Relaxed structures from a DFT study of Ir substituting for Al at the metastable form of the coincidence interface of IrAl(110) with O-terminated α-quartz SiO2(0001)

They can include metastable forms and reference structures, such as a clean host or a free molecule. Learned potentials proposed many of the starting structures, and made any amorphous part.

A slab (Al62Ir64O72Si30), relaxed in r2SCAN with the first 38 atoms held:
228
Lattice="0 8.4671 0 -14.9678 0 0 0 0 36.99" pbc="T T F"
Si -12.256 1.557 15.006
Si -9.775 5.786 15.06
Si -14.774 5.717 15.226
Si -7.332 1.705 15.258
Si -2.222 1.683 15.301
Si -4.748 5.97 15.283
O -13.635 0.93 15.491
O -1.036 4.882 15.821
O -11.019 5.281 15.92
O -5.954 1.797 16.132
O -8.52 5.962 16.1
O -3.39 6.124 16.163
O -8.517 1.455 16.341
O -11.308 1.643 16.339
O -3.344 1.231 16.429
O -0.981 1.627 16.401
O -5.862 5.511 16.428
O -13.757 5.891 16.5
Al -14.227 0.885 17.113
Al -2.142 5.131 17.144
Al -4.931 0.855 17.307
Al -7.631 5.021 17.32
Al -10.831 0.613 17.726
Al -10.921 5.033 17.654
Al -1.972 0.691 17.846
Al -7.91 0.736 17.88
Al -13.835 4.81 17.919
Ir -12.252 2.88 18.032
Al -4.904 4.964 17.968
Ir -9.26 7.102 18.038
Ir -6.34 2.924 18.108
Ir -0.523 2.973 18.095
Ir -9.247 3.054 18.079
Ir -3.344 3.057 18.126
Ir -12.515 7.248 18.087
Ir -3.443 7.165 18.106
Ir -0.326 7.245 18.101
Ir -6.288 7.28 18.102
O -8.825 2.95 6.51
O -11.393 7.228 6.537
O -6.109 7.231 6.504
O -13.982 2.894 6.642
O -3.603 3.051 6.625
O -1.386 7.303 6.617
O -4.644 2.228 7.546
O -7.114 6.482 7.523
O -12.215 6.388 7.645
O -2.3 6.43 7.621
O -9.701 2.216 7.651
O -14.852 2.11 7.752
Si -8.729 3.463 8.04
Si -11.306 7.661 8.093
Si -6.168 7.696 8.05
Si -13.903 3.359 8.189
Si -3.753 3.426 8.19
Si -1.388 7.649 8.196
O -6.808 0.615 8.5
O -9.347 4.848 8.513
O -12.014 0.506 8.649
O -14.563 4.718 8.695
O -4.457 4.767 8.685
O -2.091 0.485 8.783
O -7.456 3.129 8.976
O -9.995 7.359 8.989
O -12.627 3.03 9.117
O -5.002 7.326 9.102
O -0.149 7.267 9.155
O -2.622 3.029 9.271
Si -6.963 1.738 9.639
Si -9.468 5.979 9.653
Si -12.074 1.656 9.775
Si -14.564 5.89 9.8
Si -4.51 5.943 9.781
Si -2.114 1.63 9.911
O -10.606 1.928 10.391
O -5.558 2.005 10.403
O -13.079 6.161 10.366
O -8.036 6.237 10.366
O -3.054 6.185 10.441
O -0.652 1.861 10.549
O -8.055 1.228 10.711
O -10.54 5.472 10.752
O -13.095 1.179 10.941
O -0.588 5.447 11.012
O -5.55 5.532 10.951
O -3.148 1.181 11.081
Si -9.486 1.392 11.429
Si -11.977 5.677 11.451
Si -7.044 5.706 11.532
Si -4.632 1.499 11.631
Si -2.056 5.718 11.627
Si -14.517 1.444 11.66
O -9.901 8.418 12.018
O -12.432 4.271 12.09
O -7.539 4.276 12.092
O -5.274 0.186 12.31
O -2.62 4.383 12.342
O -0.017 0.108 12.435
O -9.353 2.456 12.635
O -11.878 6.802 12.603
O -14.395 2.651 12.724
O -1.999 6.883 12.741
O -4.548 2.645 12.77
O -7.026 6.762 12.761
Si -10.857 7.892 13.214
Si -13.339 3.731 13.31
Si -8.476 3.652 13.254
Si -6.182 7.95 13.445
Si -3.587 3.737 13.457
Si -1.028 7.92 13.506
O -11.647 0.684 13.802
O -9.444 4.783 13.838
O -14.137 4.96 13.962
O -7.189 0.518 14.16
O -1.986 0.582 14.169
O -4.54 4.838 14.159
O -12.412 3.055 14.429
O -9.993 7.245 14.399
O -7.553 3.094 14.463
O -2.668 3.043 14.599
O -5.19 7.35 14.589
O -0.245 7.177 14.692
Ir -9.376 0.67 20.046
Al -13.835 2.769 19.978
Al -10.837 2.797 20.022
Ir -12.359 4.907 20.049
Al -10.863 7.021 19.96
Al -1.87 7.025 20.029
Ir -12.337 0.679 20.078
Ir -6.38 0.695 20.105
Ir -3.384 0.686 20.081
Ir -0.396 0.718 20.092
Al -7.861 2.809 20.062
Al -4.868 2.787 20.081
Al -1.896 2.819 20.116
Ir -9.378 4.924 20.075
Ir -6.383 4.923 20.089
Ir -3.368 4.943 20.131
Ir -0.374 4.913 20.079
Al -13.87 7.047 20.099
Al -7.862 7.016 20.055
Al -4.876 7.049 20.11
Al -13.84 0.695 22.135
Al -10.875 0.683 22.134
Al -7.881 0.686 22.135
Al -1.887 0.694 22.135
Al -13.861 4.914 22.125
Al -10.851 4.921 22.124
Al -7.89 4.925 22.144
Al -4.882 4.928 22.147
Al -4.877 0.691 22.155
Ir -12.356 2.806 22.172
Ir -9.371 2.786 22.177
Ir -6.378 2.805 22.198
Ir -3.387 2.807 22.206
Ir -0.373 2.796 22.201
Al -1.865 4.926 22.164
Ir -12.35 7.017 22.172
Ir -9.377 7.042 22.18
Ir -6.386 7.032 22.197
Ir -3.369 7.037 22.209
Ir -0.39 7.046 22.19
Ir -12.354 0.678 24.266
Ir -9.37 0.678 24.279
Ir -6.39 0.678 24.259
Ir -3.381 0.683 24.263
Ir -0.379 0.677 24.276
Al -13.853 2.796 24.31
Al -10.861 2.793 24.297
Al -7.867 2.801 24.283
Al -4.88 2.805 24.322
Al -1.881 2.8 24.299
Ir -12.352 4.907 24.256
Ir -9.371 4.914 24.267
Ir -6.38 4.919 24.268
Ir -3.38 4.913 24.275
Ir -0.375 4.915 24.276
Al -13.852 7.031 24.269
Al -10.861 7.036 24.296
Al -7.883 7.035 24.313
Al -4.88 7.034 24.288
Al -1.875 7.034 24.327
Al -4.95 0.695 26.338
Ir -3.395 7.056 26.347
Al -13.862 0.698 26.406
Al -10.853 0.69 26.448
Al -7.855 0.679 26.43
Al -1.848 0.676 26.385
Ir -12.341 2.781 26.369
Ir -9.33 2.801 26.366
Ir -6.399 2.82 26.377
Ir -3.368 2.78 26.387
Ir -0.411 2.816 26.402
Al -13.815 4.904 26.39
Al -10.871 4.915 26.394
Al -7.871 4.937 26.404
Al -4.866 4.921 26.385
Al -1.916 4.93 26.387
Ir -12.377 7.047 26.353
Ir -9.39 7.046 26.39
Ir -6.366 7.032 26.368
Ir -0.333 7.02 26.39
Ir -3.511 0.652 28.303
Ir -0.38 4.936 28.407
Ir -9.346 5.01 28.43
Ir -6.358 4.977 28.426
Ir -3.387 5.023 28.442
Ir -9.366 0.584 28.515
Ir -6.306 0.641 28.476
Ir -0.413 0.642 28.457
Ir -12.352 0.831 28.504
Ir -12.378 4.768 28.454
Al -1.864 7.053 28.522
Al -13.971 2.771 28.622
Al -10.691 2.859 28.575
Al -11.042 6.958 28.575
Al -7.813 7.069 28.616
Al -4.874 2.855 28.662
Ir -7.843 2.743 28.792
Ir -1.936 2.761 28.839
Ir -13.77 7.092 28.792
Al -4.894 6.948 29.075
Al -7.851 4.539 30.348
Al -10.864 0.663 30.389
Al -2.146 0.891 30.42
Al -1.888 4.575 30.37
Al -13.833 5.353 30.394
Ir -4.501 0.349 30.595

A slab (Al62Ir64O72Si30), relaxed in r2SCAN with the first 38 atoms held:
228
Lattice="0 8.4671 0 -14.9678 0 0 0 0 36.99" pbc="T T F"
Si -12.256 1.557 15.006
Si -9.775 5.786 15.06
Si -14.774 5.717 15.226
Si -7.332 1.705 15.258
Si -2.222 1.683 15.301
Si -4.748 5.97 15.283
O -13.635 0.93 15.491
O -1.036 4.882 15.821
O -11.019 5.281 15.92
O -5.954 1.797 16.132
O -8.52 5.962 16.1
O -3.39 6.124 16.163
O -8.517 1.455 16.341
O -11.308 1.643 16.339
O -3.344 1.231 16.429
O -0.981 1.627 16.401
O -5.862 5.511 16.428
O -13.757 5.891 16.5
Al -14.227 0.885 17.113
Al -2.142 5.131 17.144
Al -4.931 0.855 17.307
Al -7.631 5.021 17.32
Al -10.831 0.613 17.726
Al -10.921 5.033 17.654
Al -1.972 0.691 17.846
Al -7.91 0.736 17.88
Al -13.835 4.81 17.919
Ir -12.252 2.88 18.032
Al -4.904 4.964 17.968
Ir -9.26 7.102 18.038
Ir -6.34 2.924 18.108
Ir -0.523 2.973 18.095
Ir -9.247 3.054 18.079
Ir -3.344 3.057 18.126
Ir -12.515 7.248 18.087
Ir -3.443 7.165 18.106
Ir -0.326 7.245 18.101
Ir -6.288 7.28 18.102
O -8.826 2.95 6.51
O -11.393 7.228 6.538
O -6.109 7.231 6.505
O -13.982 2.894 6.642
O -3.604 3.052 6.625
O -1.387 7.302 6.618
O -4.645 2.229 7.546
O -7.115 6.483 7.524
O -12.215 6.389 7.646
O -2.3 6.431 7.623
O -9.701 2.216 7.652
O -14.852 2.111 7.752
Si -8.729 3.464 8.04
Si -11.306 7.662 8.093
Si -6.169 7.697 8.051
Si -13.903 3.36 8.189
Si -3.754 3.427 8.19
Si -1.388 7.649 8.197
O -6.809 0.616 8.5
O -9.347 4.849 8.513
O -12.014 0.507 8.649
O -14.562 4.719 8.695
O -4.457 4.769 8.684
O -2.091 0.486 8.783
O -7.457 3.13 8.977
O -9.995 7.359 8.989
O -12.627 3.031 9.117
O -5.003 7.326 9.104
O -0.15 7.267 9.156
O -2.623 3.03 9.271
Si -6.963 1.739 9.64
Si -9.468 5.979 9.653
Si -12.074 1.657 9.775
Si -14.565 5.891 9.801
Si -4.511 5.943 9.781
Si -2.114 1.631 9.911
O -10.607 1.929 10.392
O -5.559 2.006 10.403
O -13.08 6.162 10.367
O -8.036 6.237 10.366
O -3.055 6.186 10.442
O -0.652 1.864 10.55
O -8.056 1.228 10.711
O -10.541 5.471 10.751
O -13.097 1.179 10.94
O -0.589 5.447 11.012
O -5.551 5.531 10.951
O -3.148 1.182 11.081
Si -9.486 1.392 11.43
Si -11.978 5.677 11.451
Si -7.045 5.705 11.532
Si -4.632 1.499 11.632
Si -2.057 5.717 11.628
Si -14.517 1.444 11.66
O -9.901 8.417 12.018
O -12.433 4.271 12.089
O -7.54 4.275 12.091
O -5.275 0.184 12.309
O -2.623 4.381 12.34
O -0.019 0.107 12.432
O -9.354 2.456 12.636
O -11.877 6.801 12.604
O -14.395 2.65 12.726
O -2 6.88 12.744
O -4.549 2.643 12.772
O -7.026 6.761 12.763
Si -10.857 7.892 13.215
Si -13.34 3.73 13.311
Si -8.476 3.652 13.254
Si -6.182 7.95 13.445
Si -3.588 3.737 13.457
Si -1.029 7.92 13.506
O -11.647 0.684 13.802
O -9.444 4.783 13.837
O -14.137 4.96 13.961
O -7.189 0.519 14.159
O -1.986 0.582 14.169
O -4.54 4.838 14.159
O -12.411 3.055 14.429
O -9.993 7.245 14.4
O -7.553 3.095 14.464
O -2.668 3.043 14.6
O -5.19 7.35 14.589
O -0.244 7.177 14.692
Ir -9.376 0.671 20.047
Al -13.834 2.769 19.979
Al -10.837 2.797 20.023
Ir -12.359 4.907 20.049
Al -10.863 7.021 19.959
Al -1.869 7.025 20.027
Ir -12.336 0.678 20.079
Ir -6.381 0.695 20.106
Ir -3.384 0.685 20.079
Ir -0.395 0.718 20.092
Al -7.862 2.809 20.063
Al -4.869 2.785 20.081
Al -1.896 2.817 20.116
Ir -9.378 4.924 20.075
Ir -6.384 4.922 20.088
Ir -3.368 4.943 20.128
Ir -0.373 4.912 20.078
Al -13.869 7.046 20.099
Al -7.862 7.017 20.055
Al -4.877 7.049 20.109
Al -13.84 0.695 22.136
Al -10.873 0.685 22.136
Al -7.879 0.688 22.14
Al -1.888 0.695 22.134
Al -13.86 4.912 22.125
Al -10.853 4.92 22.124
Al -7.892 4.925 22.143
Al -4.883 4.925 22.144
Al -4.878 0.693 22.158
Ir -12.356 2.805 22.174
Ir -9.371 2.786 22.179
Ir -6.38 2.806 22.2
Ir -3.388 2.805 22.202
Ir -0.373 2.794 22.203
Al -1.866 4.922 22.162
Ir -12.35 7.017 22.173
Ir -9.379 7.043 22.178
Ir -6.385 7.034 22.195
Ir -3.369 7.036 22.204
Ir -0.389 7.045 22.187
Ir -12.354 0.679 24.267
Ir -9.367 0.681 24.282
Ir -6.384 0.681 24.269
Ir -3.377 0.687 24.264
Ir -0.38 0.675 24.278
Al -13.857 2.795 24.317
Al -10.858 2.792 24.301
Al -7.865 2.801 24.29
Al -4.883 2.801 24.323
Al -1.885 2.797 24.303
Ir -12.353 4.905 24.261
Ir -9.375 4.914 24.267
Ir -6.384 4.923 24.265
Ir -3.385 4.905 24.263
Ir -0.375 4.909 24.275
Al -13.849 7.029 24.268
Al -10.862 7.038 24.297
Al -7.889 7.041 24.302
Al -4.878 7.035 24.284
Al -1.869 7.031 24.311
Ir -3.38 7.038 26.315
Al -13.858 0.694 26.397
Al -10.851 0.689 26.446
Al -4.916 0.691 26.364
Al -1.861 0.673 26.393
Ir -12.342 2.775 26.375
Ir -9.324 2.796 26.376
Ir -6.389 2.824 26.393
Ir -3.386 2.801 26.405
Ir -0.432 2.804 26.421
Al -13.823 4.897 26.396
Al -10.872 4.914 26.398
Al -7.885 4.938 26.387
Al -4.878 4.933 26.383
Al -1.91 4.93 26.371
Ir -12.374 7.045 26.354
Ir -6.376 7.046 26.355
Ir -0.327 7.015 26.386
Ir -9.388 7.055 26.387
Al -7.84 0.69 26.453
Ir -3.432 0.509 28.331
Ir -0.405 4.898 28.411
Ir -9.353 5.012 28.424
Ir -6.423 5.01 28.404
Ir -3.362 5.065 28.421
Ir -9.373 0.6 28.522
Ir -6.258 0.632 28.493
Ir -0.38 0.678 28.458
Ir -12.354 0.797 28.5
Ir -12.391 4.768 28.457
Al -1.813 7.053 28.535
Al -13.943 2.767 28.623
Al -10.693 2.866 28.583
Al -11.036 6.951 28.575
Al -7.829 7.099 28.623
Al -4.904 3.004 28.662
Al -4.928 6.984 28.732
Ir -7.833 2.739 28.833
Ir -2.025 2.761 28.849
Ir -13.799 7.07 28.789
Al -10.874 0.656 30.391
Al -2.004 0.93 30.41
Ir -4.366 1.545 30.444
Al -7.878 4.546 30.356
Al -1.941 4.595 30.398
Al -13.881 5.331 30.394
